Relaxed point defects in AgNaSnMgO4 (P21/c)

Each is one defect in a periodic cell, named by the atoms that it adds and removes. Nearby atoms may have rearranged, and its site needn't be the most stable one. Unless it was free, the lattice is the bulk crystal's, which may come from another functional.

Pd in place of one Ag atom (Ag15Mg16Na16O64PdSn16, charge +3), loosely relaxed in r2SCAN+rVV10:
128
Lattice="-0.0553 6.2309 -10.7822 0.0553 6.2309 10.7822 11.615 6.2309 -0.0013" pbc="T T T"
O 2.002 7.022 -9.442
Sn 8.402 11.766 -8.552
O 4.176 8.505 -8.549
Sn 3.058 6.941 -7.644
O 7.287 10.188 -7.62
O 2.003 8.526 -6.754
O 9.478 11.631 -6.767
O 2.014 5.458 -6.715
Na 5.727 8.581 -6.746
Ag 11.575 11.746 -6.723
O 4.176 7.051 -5.86
Sn 8.445 10.074 -5.861
Mg 8.436 13.272 -5.872
O 4.161 10.097 -5.842
Sn 3.06 8.616 -4.952
O 7.376 8.577 -5.022
O 7.335 11.619 -4.963
Mg 3.059 5.409 -4.928
O 2.024 7.031 -4.058
Na 5.786 7.008 -4.075
O 9.51 10.142 -4.069
O 9.478 13.226 -4.092
Ag 11.545 13.259 -4.055
O 2.044 3.883 -4.008
O 2.013 10.103 -4.035
Na 5.712 10.127 -4.028
Ag -0.008 3.979 -3.87
O 4.181 8.519 -3.162
Mg 8.488 8.522 -3.173
Sn 8.445 11.733 -3.185
Mg 8.449 14.752 -3.188
O 4.21 5.483 -3.13
O 4.191 11.697 -3.143
Sn 3.078 6.943 -2.262
O 7.347 6.989 -2.277
Mg 3.056 10.162 -2.256
O 7.287 13.197 -2.33
Mg 3.084 3.928 -2.228
O 7.364 10.176 -2.249
O 2.061 2.297 -1.356
O 2.023 8.537 -1.38
Na 5.802 8.559 -1.39
O 9.525 8.587 -1.385
Na 5.706 11.655 -1.365
O 9.501 11.697 -1.355
O 9.477 14.779 -1.369
Ag 11.546 14.792 -1.404
Na 5.735 5.45 -1.332
Ag -0.006 5.496 -1.319
O 2.05 5.454 -1.333
Ag 11.59 8.565 -1.349
O 2.046 11.684 -1.328
Ag 11.605 17.901 -1.344
Mg 8.339 13.284 -0.643
Mg 8.49 7.059 -0.487
Sn 8.497 10.077 -0.483
O 4.215 13.268 -0.466
Sn 8.467 16.301 -0.475
O 4.234 3.853 -0.437
O 4.148 7.051 -0.431
O 4.205 10.101 -0.436
Sn 3.115 2.373 0.438
Mg 3.086 5.367 0.436
Sn 3.061 8.648 0.395
O 7.367 8.643 0.43
O 7.411 14.764 0.438
O 7.357 5.388 0.451
Mg 3.067 11.642 0.457
O 7.472 11.738 0.464
O 0.451 6.677 1.094
Ag 0.031 3.839 1.342
O 1.918 6.987 1.32
Na 5.786 7.018 1.303
O 9.518 6.998 1.306
Ag 11.584 7.006 1.326
O 9.544 10.209 1.342
Na 5.787 13.221 1.29
O 2.081 3.851 1.362
Na 5.704 3.928 1.368
O 2.004 10.09 1.366
Na 5.721 10.116 1.362
Ag 11.566 16.334 1.385
O 9.488 16.362 1.359
O 4.164 5.503 2.249
O 4.114 8.474 2.194
Mg 8.486 8.517 2.217
Mg 8.277 14.895 2.25
Sn 8.427 11.641 2.287
O 4.22 11.685 2.255
Pd 10.858 13.769 2.358
O 7.449 13.225 3.044
O 7.347 6.985 3.114
Mg 3.074 3.916 3.151
Sn 3.082 6.94 3.19
Mg 3.075 10.156 3.162
O 7.344 10.152 3.157
O 9.588 14.733 3.881
Na 5.803 8.542 4.009
O 9.518 8.587 4
Ag 11.585 8.566 4.015
O 9.528 11.64 4.044
Ag 11.591 11.65 4.048
Na 5.74 5.446 4.072
O 2.01 5.452 4.065
O 2.094 8.545 4.064
Na 5.729 11.656 4.092
Ag 0.051 8.877 4.513
O 4.214 7.026 4.932
Mg 8.537 13.268 4.933
Sn 8.464 10.031 4.965
O 4.251 10.088 4.955
O 7.351 8.577 5.814
O 7.405 11.644 5.82
Mg 3.099 5.399 5.866
Sn 3.152 8.625 5.861
O 2.084 7.036 6.732
Na 5.826 6.993 6.686
O 9.541 10.148 6.736
Ag 11.634 10.117 6.74
O 9.566 13.221 6.702
Na 5.774 10.132 6.773
Ag 11.621 13.224 6.779
O 4.256 8.513 7.629
Sn 8.506 11.744 7.631
Sn 3.144 6.939 8.53
O 7.405 10.163 8.536
Na 5.836 8.575 9.369
O 9.563 11.649 9.432

Pd in place of one Ag atom (Ag15Mg16Na16O64PdSn16, charge +2, atomic moments summing to 0.9 μB), loosely relaxed in r2SCAN+rVV10:
128
Lattice="-0.0553 6.2309 -10.7822 0.0553 6.2309 10.7822 11.615 6.2309 -0.0013" pbc="T T T"
O 2.011 7.023 -9.445
O 4.183 8.506 -8.55
Sn 8.398 11.767 -8.557
Sn 3.063 6.942 -7.647
O 7.278 10.188 -7.621
O 2.012 8.526 -6.755
O 9.469 11.63 -6.766
O 2.022 5.459 -6.719
Na 5.735 8.572 -6.75
Ag 11.574 11.74 -6.733
O 4.182 7.049 -5.86
Sn 8.437 10.068 -5.865
Mg 8.435 13.274 -5.87
O 4.177 10.093 -5.84
Sn 3.065 8.618 -4.954
O 7.363 8.58 -5.012
O 7.331 11.618 -4.96
Mg 3.065 5.408 -4.933
O 2.03 7.03 -4.062
Na 5.785 7.007 -4.075
O 9.5 10.141 -4.074
O 9.472 13.224 -4.088
Ag 11.545 13.255 -4.058
O 2.051 3.882 -4.018
O 2.024 10.103 -4.034
Na 5.715 10.125 -4.027
Ag 11.577 16.345 -4.031
Ag -0.01 3.97 -3.9
O 4.185 8.518 -3.162
Mg 8.482 8.522 -3.167
Sn 8.441 11.731 -3.18
Mg 8.448 14.754 -3.184
O 4.214 5.483 -3.134
O 4.198 11.699 -3.143
Sn 3.079 6.94 -2.263
O 7.338 6.988 -2.272
Mg 3.061 10.162 -2.255
O 7.286 13.199 -2.325
Mg 3.083 3.928 -2.233
O 7.356 10.175 -2.247
O 2.064 2.297 -1.357
O 2.029 8.538 -1.382
Na 5.798 8.56 -1.388
O 9.514 8.589 -1.383
Na 5.711 11.659 -1.359
O 9.492 11.692 -1.357
O 9.47 14.784 -1.364
Ag 11.545 14.791 -1.387
O 2.057 5.45 -1.34
Na 5.73 5.451 -1.33
Ag 11.585 8.568 -1.345
O 2.05 11.686 -1.331
Ag 11.602 11.711 -1.33
Ag 11.602 17.902 -1.337
Mg 8.346 13.282 -0.63
Mg 8.481 7.063 -0.482
Sn 8.49 10.079 -0.472
O 4.218 13.269 -0.468
Sn 8.459 16.303 -0.465
O 4.233 3.853 -0.439
O 4.148 7.052 -0.432
O 4.211 10.1 -0.438
Sn 3.117 2.374 0.44
Mg 3.074 5.372 0.436
O 7.353 8.642 0.429
Sn 3.061 8.65 0.399
O 7.396 14.766 0.438
O 7.341 5.394 0.45
Mg 3.072 11.641 0.456
O 7.478 11.738 0.472
O 0.437 6.651 1.04
Ag 0.029 3.86 1.348
O 1.908 6.999 1.324
Na 5.786 7.022 1.301
O 9.504 7.005 1.307
Ag 11.58 7.013 1.321
O 9.542 10.189 1.341
Na 5.796 13.215 1.299
O 2.088 3.852 1.364
Na 5.702 3.93 1.367
O 2.02 10.098 1.364
Na 5.74 10.129 1.37
Ag 11.572 16.33 1.384
O 9.475 16.369 1.359
O 4.17 5.506 2.244
O 4.12 8.473 2.195
Mg 8.486 8.532 2.221
Mg 8.275 14.889 2.248
O 4.227 11.688 2.253
Sn 8.498 11.69 2.287
Pd 10.797 13.691 2.332
O 7.341 6.987 3.115
O 7.371 10.181 3.147
O 7.429 13.226 3.061
Mg 3.079 3.917 3.152
Sn 3.08 6.939 3.186
Mg 3.081 10.158 3.156
O 9.567 14.726 3.884
Na 5.813 8.547 4.004
O 9.51 8.58 4.009
Ag 11.584 8.567 4.018
O 2.04 5.447 4.073
Na 5.744 5.451 4.071
O 2.099 8.548 4.062
O 9.528 11.635 4.09
Ag 11.608 11.645 4.094
Na 5.751 11.664 4.079
Ag 0.041 8.843 4.448
O 4.225 7.033 4.928
O 4.262 10.089 4.949
Mg 8.521 13.263 4.941
Sn 8.461 10.039 4.962
O 7.346 8.58 5.815
O 7.386 11.642 5.835
Mg 3.107 5.398 5.863
Sn 3.159 8.627 5.854
O 2.095 7.038 6.728
Na 5.83 6.997 6.685
O 9.531 10.145 6.745
O 9.554 13.225 6.71
Na 5.776 10.134 6.773
Ag 11.62 13.229 6.774
O 4.261 8.514 7.628
Sn 8.499 11.743 7.631
Sn 3.147 6.94 8.528
O 7.397 10.164 8.544
Na 5.837 8.572 9.375
O 9.554 11.652 9.435

Pd in place of one Ag atom (Ag31Mg32Na32O128PdSn32, charge +1), relaxed in r2SCAN+rVV10:
256
Lattice="-11.5597 0 10.7835 -11.6703 0 -10.781 0.0553 -12.4617 10.7822" pbc="T T T"
Ag -11.665 -3.892 -6.749
O -13.732 -0.806 -6.725
Ag -11.631 -0.78 -6.732
O -9.562 -0.766 -6.722
O -15.87 -0.821 -4.92
Mg -8.529 -0.821 -4.934
O -13.72 -5.466 -4.058
Ag -11.652 -5.45 -4.053
O -9.554 -5.424 -4.054
O -13.716 -2.305 -4.027
Ag -11.617 -2.33 -4.026
O -9.55 -2.348 -4.022
Mg -14.739 -3.934 -3.153
O -7.399 -3.938 -3.158
O -18.997 -0.747 -3.134
Sn -14.756 -0.72 -3.135
O -7.387 -0.749 -3.125
Sn -8.497 -5.512 -2.257
O -15.853 -2.286 -2.222
Mg -8.518 -2.3 -2.237
Ag -11.639 -10.128 -1.353
Na -17.395 -3.902 -1.379
O -13.7 -3.878 -1.362
Ag -11.636 -3.899 -1.358
O -9.542 -3.921 -1.356
Na -5.779 -3.902 -1.38
O -13.702 -7.038 -1.334
Ag -11.603 -7.015 -1.335
O -9.535 -6.996 -1.33
Na -17.46 -0.783 -1.312
O -13.692 -0.799 -1.327
O -9.546 -0.763 -1.323
Na -5.846 -0.786 -1.311
Ag -11.604 -0.743 -1.274
Mg -14.726 -5.412 -0.456
O -7.384 -5.406 -0.466
O -18.98 -2.367 -0.437
Sn -14.738 -2.391 -0.442
O -7.376 -2.363 -0.436
Sn -3.13 -2.394 -0.439
O -15.853 -3.852 0.443
O -4.245 -3.866 0.439
Sn -20.097 -3.836 0.443
Sn -8.484 -3.839 0.441
O -15.846 -7.051 0.466
Mg -8.5 -7.051 0.458
Mg -20.114 -0.819 0.46
O -15.82 -0.804 0.473
Mg -8.505 -0.822 0.458
O -4.233 -0.822 0.464
O -13.695 -11.695 1.333
Ag -11.625 -11.68 1.338
O -9.523 -11.655 1.337
O -13.692 -5.462 1.333
Na -17.382 -5.444 1.316
Ag -11.625 -5.445 1.338
O -9.526 -5.42 1.337
Na -5.768 -5.443 1.315
Ag -11.589 -8.567 1.36
O -9.52 -8.581 1.365
O -13.691 -8.538 1.36
O -21.134 -2.35 1.367
Na -17.448 -2.327 1.382
O -13.675 -2.3 1.36
Ag -11.585 -2.275 1.36
O -9.529 -2.342 1.365
Na -5.833 -2.327 1.38
O -2.075 -2.307 1.359
Mg -14.715 -10.165 2.239
O -7.366 -10.169 2.233
O -18.983 -3.94 2.233
Mg -14.71 -3.937 2.241
O -7.374 -3.931 2.229
Mg -3.098 -3.933 2.237
O -7.374 -0.738 2.249
O -18.976 -6.987 2.257
Sn -14.732 -6.953 2.256
O -7.354 -6.976 2.257
O -18.964 -0.748 2.26
Sn -14.721 -0.728 2.261
Sn -3.117 -0.72 2.254
Sn -8.468 -11.741 3.136
Sn -20.085 -5.509 3.137
O -15.844 -5.48 3.136
Sn -8.471 -5.51 3.137
O -4.229 -5.484 3.136
O -15.834 -8.524 3.163
Mg -8.486 -8.527 3.153
Mg -20.101 -2.296 3.155
O -15.823 -2.289 3.16
Mg -8.489 -2.3 3.154
O -4.218 -2.292 3.161
O -9.51 -10.155 4.034
Na -17.367 -10.134 4.013
O -13.679 -10.112 4.029
Ag -11.611 -10.127 4.029
Na -5.751 -10.134 4.009
O -21.126 -3.924 4.035
Na -17.367 -3.903 4.014
O -13.675 -3.876 4.027
Ag -11.61 -3.897 4.033
O -9.516 -3.92 4.03
Na -5.752 -3.902 4.012
O -2.063 -3.882 4.026
Ag -11.577 -0.754 4.009
Na -17.433 -7.017 4.079
O -13.676 -7.038 4.055
Ag -11.576 -7.015 4.054
O -9.507 -6.997 4.061
Na -5.818 -7.018 4.077
Na -17.432 -0.785 4.077
O -13.663 -0.801 4.051
O -9.52 -0.766 4.055
Na -5.819 -0.787 4.076
Mg -14.7 -11.641 4.933
O -7.354 -11.64 4.931
O -18.962 -8.605 4.948
O -18.972 -5.411 4.927
Mg -14.698 -5.414 4.934
O -7.356 -5.405 4.925
Mg -3.084 -5.409 4.935
O -7.347 -2.361 4.947
Sn -3.101 -2.395 4.948
Sn -14.717 -8.626 4.951
O -7.34 -8.598 4.955
Sn -3.101 -8.623 4.951
O -18.955 -2.367 4.957
Sn -14.715 -2.394 4.955
Sn -20.075 -10.068 5.835
O -15.832 -10.096 5.833
Sn -8.456 -10.067 5.831
O -4.211 -10.098 5.822
O -15.829 -3.864 5.831
O -4.216 -3.861 5.832
Sn -20.072 -3.836 5.834
Sn -8.457 -3.836 5.831
O -15.812 -0.819 5.849
Mg -20.089 -7.05 5.85
O -15.817 -7.055 5.861
O -4.2 -7.054 5.856
Mg -8.474 -7.05 5.85
Mg -8.475 -0.821 5.853
Na -17.355 -11.675 6.707
O -13.66 -11.694 6.727
Ag -11.597 -11.68 6.725
O -9.502 -11.656 6.732
Na -5.74 -11.675 6.707
O -2.047 -8.54 6.747
O -13.665 -5.464 6.723
Na -17.354 -5.444 6.707
Ag -11.596 -5.45 6.729
O -9.497 -5.423 6.729
Na -5.74 -5.445 6.706
O -13.661 -2.305 6.749
Ag -11.562 -2.33 6.747
O -21.112 -8.581 6.755
Na -17.421 -8.561 6.772
Ag -11.562 -8.571 6.756
O -9.495 -8.584 6.758
Na -5.806 -8.559 6.771
O -13.661 -8.541 6.754
Na -17.421 -2.328 6.774
O -9.496 -2.348 6.754
Na -5.806 -2.327 6.771
O -18.96 -10.171 7.619
Mg -14.685 -10.164 7.628
O -7.347 -10.17 7.631
Mg -3.07 -10.165 7.63
O -18.942 -6.982 7.646
Sn -14.701 -6.953 7.646
Mg -14.685 -3.935 7.633
O -7.342 -3.936 7.619
Sn -14.703 -0.72 7.649
O -7.329 -6.979 7.65
Sn -3.088 -6.95 7.65
Sn -20.057 -11.742 8.533
O -15.811 -11.712 8.531
Sn -8.446 -11.741 8.526
O -4.205 -11.712 8.522
Mg -20.075 -8.528 8.547
Mg -8.462 -8.524 8.542
O -4.189 -8.524 8.549
O -15.817 -5.487 8.529
Sn -8.442 -5.508 8.529
O -4.201 -5.478 8.528
Mg -8.459 -2.296 8.545
O -15.798 -8.531 8.56
O -15.803 -2.292 8.55
O -21.098 -10.155 9.424
O -9.496 -10.157 9.43
Na -17.338 -10.134 9.405
O -13.641 -10.117 9.425
Na -5.725 -10.133 9.404
O -2.037 -10.112 9.418
O -13.643 -7.042 9.45
Ag -11.547 -7.009 9.446
O -13.651 -3.88 9.42
Ag -11.583 -3.892 9.426
O -9.483 -3.923 9.425
O -13.649 -0.806 9.446
Ag -11.586 -10.161 9.48
Na -17.406 -7.017 9.468
O -9.483 -6.999 9.454
Na -5.791 -7.018 9.468
Ag -11.549 -0.78 9.451
O -9.48 -0.767 9.451
O -18.939 -11.639 10.318
Mg -14.666 -11.643 10.321
O -7.348 -11.644 10.331
Mg -3.058 -11.642 10.326
O -18.925 -8.599 10.345
Sn -14.686 -8.624 10.344
O -7.323 -8.601 10.346
Sn -3.075 -8.625 10.342
Mg -14.671 -5.411 10.326
O -7.328 -5.41 10.317
Sn -20.042 -10.068 11.226
O -15.78 -10.11 11.231
Sn -8.436 -10.067 11.221
O -4.194 -10.094 11.22
Mg -8.449 -7.046 11.241
O -15.787 -7.061 11.252
Na -17.327 -11.673 12.097
O -13.566 -11.698 12.123
Pd -11.568 -11.681 12.134
O -9.531 -11.652 12.124
Na -5.71 -11.675 12.098
Ag -11.538 -8.626 12.144
O -9.479 -8.587 12.148
O -13.625 -8.546 12.143
O -13.637 -5.469 12.115
Ag -11.569 -5.455 12.121
O -9.471 -5.425 12.12
Ag -11.533 -2.333 12.141
Na -17.394 -8.561 12.165
Na -5.779 -8.559 12.162
Mg -14.65 -10.158 13.022
O -7.333 -10.178 13.006
Sn -14.674 -6.951 13.04
O -15.767 -11.708 13.901
Sn -8.423 -11.738 13.923
O -4.18 -11.713 13.917
O -15.769 -8.527 13.943
Mg -8.436 -8.525 13.938
Ag -11.56 -10.158 14.765
O -9.47 -10.156 14.808
O -13.615 -10.115 14.804
O -13.615 -7.041 14.837
Ag -11.52 -7.01 14.837
O -9.457 -6.999 14.841
Mg -14.64 -11.642 15.72
O -7.31 -11.641 15.702
O -13.606 -11.695 17.503
Ag -11.542 -11.683 17.515
O -9.446 -11.656 17.507
Ag -11.509 -8.571 17.528

Pd in place of one Ag atom (Ag31Mg32Na32O128PdSn32, charge -1), loosely relaxed in r2SCAN+rVV10:
256
Lattice="-11.5597 0 10.7835 -11.6703 0 -10.781 0.0553 -12.4617 10.7822" pbc="T T T"
Ag -11.667 -3.903 -6.747
O -13.733 -0.807 -6.726
Ag -11.63 -0.781 -6.715
O -9.558 -0.767 -6.72
O -15.878 -0.823 -4.928
Mg -8.524 -0.818 -4.929
O -13.726 -5.463 -4.058
Ag -11.653 -5.451 -4.054
O -9.549 -5.425 -4.053
O -9.542 -2.351 -4.027
O -13.72 -2.309 -4.031
Ag -11.615 -2.322 -4.003
O -7.392 -3.939 -3.161
Mg -14.744 -3.933 -3.148
O -18.994 -0.751 -3.13
Sn -14.765 -0.721 -3.132
O -7.37 -0.748 -3.142
Sn -8.495 -5.508 -2.25
O -15.871 -2.3 -2.234
Mg -8.507 -2.293 -2.236
Ag -11.64 -10.126 -1.367
Na -17.395 -3.902 -1.377
O -13.714 -3.881 -1.362
O -9.535 -3.924 -1.359
Na -5.779 -3.905 -1.379
O -13.708 -7.037 -1.335
Ag -11.604 -7.006 -1.337
O -9.532 -6.999 -1.33
Ag -11.641 -3.87 -1.344
Na -17.457 -0.784 -1.31
O -13.726 -0.812 -1.34
O -9.511 -0.774 -1.337
Na -5.848 -0.785 -1.312
Ag -11.601 -0.719 -1.229
Mg -14.732 -5.408 -0.456
O -7.377 -5.413 -0.464
O -18.983 -2.367 -0.435
Sn -14.755 -2.393 -0.435
O -7.354 -2.375 -0.442
Sn -3.133 -2.395 -0.442
O -15.872 -3.872 0.438
O -4.247 -3.862 0.44
Sn -20.096 -3.839 0.444
Sn -8.475 -3.835 0.442
O -15.849 -7.055 0.468
Mg -8.499 -7.05 0.46
Mg -20.114 -0.819 0.46
O -15.858 -0.823 0.466
Mg -8.507 -0.816 0.461
O -4.231 -0.822 0.467
O -13.696 -11.696 1.332
Ag -11.625 -11.681 1.338
O -9.523 -11.655 1.339
O -13.699 -5.465 1.333
Na -17.383 -5.444 1.317
Ag -11.625 -5.418 1.34
O -9.519 -5.426 1.338
Na -5.767 -5.446 1.316
Ag -11.589 -8.558 1.361
O -9.518 -8.581 1.367
O -13.692 -8.539 1.361
O -9.496 -2.359 1.371
O -21.133 -2.349 1.367
Na -17.443 -2.325 1.384
O -13.71 -2.318 1.36
Na -5.836 -2.326 1.38
O -2.077 -2.309 1.359
Ag -11.583 -2.229 1.361
Mg -14.715 -10.165 2.24
O -7.368 -10.169 2.231
O -18.981 -3.936 2.234
Mg -14.719 -3.93 2.238
O -7.355 -3.947 2.236
Mg -3.1 -3.937 2.239
O -18.957 -6.973 2.262
Sn -14.734 -6.95 2.257
O -7.352 -6.984 2.258
O -7.34 -0.751 2.258
O -18.97 -0.749 2.258
Sn -14.719 -0.711 2.25
Sn -3.118 -0.722 2.256
Sn -8.467 -11.74 3.14
Sn -20.081 -5.513 3.139
O -15.85 -5.483 3.137
Sn -8.464 -5.51 3.137
O -4.236 -5.479 3.136
O -15.833 -8.525 3.161
Mg -8.485 -8.528 3.156
Mg -20.1 -2.297 3.156
O -15.84 -2.295 3.163
Mg -8.477 -2.293 3.155
O -4.218 -2.293 3.161
O -9.509 -10.154 4.035
Na -17.371 -10.136 4.011
O -13.683 -10.112 4.028
Ag -11.611 -10.127 4.043
Na -5.748 -10.134 4.011
O -21.123 -3.924 4.034
Na -17.367 -3.902 4.013
O -13.684 -3.884 4.029
Ag -11.61 -3.868 4.018
O -9.503 -3.924 4.035
Na -5.75 -3.903 4.014
O -2.069 -3.88 4.028
Ag -11.572 -0.733 3.972
Na -17.432 -7.017 4.079
O -13.679 -7.037 4.057
Ag -11.575 -7.006 4.06
O -9.504 -6.997 4.061
Na -5.82 -7.016 4.078
Na -17.428 -0.786 4.075
O -13.696 -0.81 4.066
O -9.482 -0.775 4.072
Na -5.821 -0.783 4.075
Mg -14.701 -11.643 4.937
O -7.351 -11.64 4.923
O -18.966 -5.408 4.93
Mg -14.702 -5.409 4.936
O -7.351 -5.412 4.93
Mg -3.087 -5.414 4.932
Sn -14.723 -2.393 4.948
O -18.944 -8.591 4.96
Sn -14.72 -8.624 4.953
O -7.339 -8.599 4.952
Sn -3.111 -8.626 4.951
O -18.953 -2.368 4.952
O -7.326 -2.375 4.96
Sn -3.104 -2.393 4.955
Sn -20.063 -10.07 5.83
O -15.835 -10.094 5.829
Sn -8.452 -10.069 5.838
O -4.23 -10.093 5.841
O -15.837 -3.865 5.833
O -4.219 -3.866 5.83
Sn -20.068 -3.837 5.834
Sn -8.451 -3.837 5.835
Mg -8.466 -0.819 5.846
Mg -20.085 -7.053 5.852
O -15.822 -7.052 5.856
Mg -8.471 -7.052 5.85
O -4.21 -7.05 5.859
O -15.83 -0.823 5.867
Na -17.356 -11.676 6.705
O -13.67 -11.697 6.723
O -9.49 -11.655 6.728
Na -5.74 -11.676 6.708
O -13.67 -5.467 6.725
Ag -11.598 -5.45 6.728
Na -17.355 -5.446 6.707
O -9.494 -5.425 6.729
Na -5.741 -5.443 6.708
Ag -11.561 -2.322 6.725
Ag -11.596 -11.681 6.763
O -21.103 -8.583 6.759
Na -17.422 -8.559 6.772
Ag -11.562 -8.582 6.78
O -9.488 -8.579 6.758
Na -5.806 -8.558 6.772
O -13.667 -8.538 6.75
O -2.051 -8.538 6.753
O -9.486 -2.351 6.759
Na -17.42 -2.33 6.772
O -13.666 -2.309 6.753
Na -5.804 -2.329 6.773
O -18.951 -10.168 7.629
Mg -14.692 -10.166 7.632
O -7.329 -10.168 7.615
Mg -3.075 -10.165 7.628
Sn -14.709 -6.953 7.65
O -7.324 -6.98 7.648
Sn -3.092 -6.953 7.643
Mg -14.688 -3.934 7.628
O -7.338 -3.94 7.627
Sn -14.708 -0.722 7.645
O -18.94 -6.978 7.653
Sn -20.054 -11.739 8.526
O -15.831 -11.713 8.519
Sn -8.432 -11.742 8.535
O -4.204 -11.714 8.53
Mg -20.073 -8.529 8.545
O -15.819 -8.516 8.546
O -15.823 -5.479 8.526
Sn -8.44 -5.513 8.529
O -4.208 -5.485 8.526
Mg -8.457 -2.297 8.546
Mg -8.455 -8.534 8.551
O -4.192 -8.524 8.555
O -15.808 -2.294 8.556
O -21.097 -10.154 9.427
O -9.463 -10.152 9.417
Na -17.337 -10.135 9.406
O -13.677 -10.105 9.408
Na -5.727 -10.134 9.406
O -2.04 -10.112 9.418
O -13.656 -7.037 9.447
O -13.656 -3.882 9.419
Ag -11.585 -3.902 9.421
O -9.481 -3.923 9.425
O -13.65 -0.808 9.448
Ag -11.547 -0.783 9.439
Ag -11.589 -10.181 9.52
Na -17.407 -7.018 9.469
Ag -11.549 -7.039 9.461
O -9.475 -6.997 9.452
Na -5.792 -7.019 9.47
O -9.475 -0.765 9.453
O -18.942 -11.64 10.32
Mg -14.663 -11.642 10.331
O -7.311 -11.639 10.318
Mg -3.059 -11.643 10.324
O -18.928 -8.598 10.346
Sn -14.702 -8.629 10.343
O -7.304 -8.599 10.343
Sn -3.078 -8.625 10.342
Mg -14.676 -5.414 10.327
O -7.324 -5.409 10.319
Sn -20.041 -10.068 11.225
O -15.82 -10.094 11.222
Sn -8.435 -10.073 11.229
O -4.188 -10.096 11.223
Mg -8.44 -7.058 11.242
O -15.803 -7.045 11.244
Na -17.32 -11.677 12.1
O -13.635 -11.692 12.112
Pd -11.57 -11.684 12.136
O -9.466 -11.658 12.119
Na -5.718 -11.675 12.098
Ag -11.536 -8.68 12.147
O -13.66 -8.532 12.142
O -13.643 -5.463 12.114
Ag -11.57 -5.482 12.117
O -9.464 -5.425 12.12
Ag -11.534 -2.342 12.143
Na -17.391 -8.561 12.164
O -9.443 -8.57 12.152
Na -5.783 -8.565 12.161
Mg -14.648 -10.171 13.02
O -7.301 -10.171 13.016
Sn -14.684 -6.953 13.037
O -15.801 -11.715 13.919
Sn -8.42 -11.745 13.911
O -4.174 -11.713 13.917
O -15.791 -8.516 13.949
Mg -8.425 -8.533 13.934
Ag -11.56 -10.185 14.721
O -9.434 -10.151 14.822
O -13.649 -10.11 14.819
O -13.626 -7.037 14.839
Ag -11.52 -7.04 14.821
O -9.445 -6.998 14.845
Mg -14.653 -11.642 15.714
O -7.288 -11.639 15.714
O -13.617 -11.695 17.508
Ag -11.543 -11.683 17.478
O -9.438 -11.656 17.513
Ag -11.506 -8.579 17.507
